Relaxed crystal structures

MgSO4·H2O (C2/c), relaxed in PBE:
{"group": "C2/c", "cell": {"a": 6.799, "b": 7.956, "c": 7.646, "beta": 115.25}, "sites": [["Mg", "4c", 0.25, 0.25, 0], ["H", "8f", 0.091, 0.0464, 0.7084], ["S", "4e", 0, 0.4159, 0.25], ["O", "4e", 0, 0.8795, 0.25], ["O", "8f", 0.0268, 0.3097, 0.1028], ["O", "8f", 0.1979, 0.4738, 0.8436]]}

B2S2O9 (C2), relaxed in PBE:
{"group": "C2", "cell": {"a": 7.523, "b": 4.476, "c": 9.704, "beta": 92.14}, "sites": [["B", "4c", 0.057, 0, 0.1308], ["S", "4c", 0.7234, 0.9935, 0.2436], ["O", "2a", 0, 0.0825, 0], ["O", "4c", 0.922, 0.0593, 0.2411], ["O", "4c", 0.2163, 0.1767, 0.1844], ["O", "4c", 0.1229, 0.6789, 0.132], ["O", "4c", 0.6595, 0.0334, 0.3782]]}

BeSO4 (Pc), relaxed in PBE:
{"group": "Pn", "cell": {"a": 6.517, "b": 4.781, "c": 4.716, "beta": 89.95}, "sites": [["S", "2a", 0, 0.1998, 0], ["Be", "2a", 0.2502, 0.7001, -0.0007], ["O", "2a", 0.9512, 0.2288, 0.3066], ["O", "2a", 0.3152, 0.7234, 0.3334], ["O", "2a", 0.1787, 0.38, 0.9278], ["O", "2a", 0.0552, 0.9052, 0.9339]]}
